Relaxed crystal structures

Hg4Te3S (Pmn21), relaxed in r2SCAN+rVV10:
{"group": "Pmn2_1", "cell": {"a": 8.986, "b": 7.772, "c": 7.388}, "sites": [["Hg", "2a", 0, 0.136, 0], ["Hg", "2a", 0, 0.8244, 0.4678], ["Hg", "4b", 0.2358, 0.6709, 0.0076], ["Te", "2a", 0, 0.1592, 0.6198], ["Te", "4b", 0.2472, 0.3272, 0.1245], ["S", "2a", 0, 0.8268, 0.1211]]}

Zn4Se3S (Pmn21), relaxed in r2SCAN+rVV10:
{"group": "Pmn2_1", "cell": {"a": 7.865, "b": 6.808, "c": 6.465}, "sites": [["Zn", "2a", 0, 0.1536, 0], ["Zn", "2a", 0, 0.8303, 0.4827], ["Zn", "4b", 0.2424, 0.6713, 0.0003], ["Se", "2a", 0, 0.1633, 0.622], ["Se", "4b", 0.2493, 0.3321, 0.1224], ["S", "2a", 0, 0.8316, 0.1219]]}

Cd4Te3S (Pmn21), relaxed in r2SCAN+rVV10:
{"group": "Pmn2_1", "cell": {"a": 8.97, "b": 7.757, "c": 7.349}, "sites": [["Cd", "2a", 0, 0.1373, 0], ["Cd", "2a", 0, 0.8262, 0.4628], ["Cd", "4b", 0.234, 0.6755, 0.002], ["Te", "2a", 0, 0.1593, 0.6166], ["Te", "4b", 0.248, 0.3297, 0.1184], ["S", "2a", 0, 0.8284, 0.1165]]}

CdZnSe2 (Pna21), relaxed in r2SCAN+rVV10:
{"group": "Pna2_1", "cell": {"a": 7.151, "b": 8.312, "c": 6.791}, "sites": [["Zn", "4a", 0.0786, 0.1259, 0], ["Cd", "4a", 0.0872, 0.6235, 0.0005], ["Se", "4a", 0.0692, 0.1128, 0.36], ["Se", "4a", 0.0958, 0.6375, 0.3894]]}
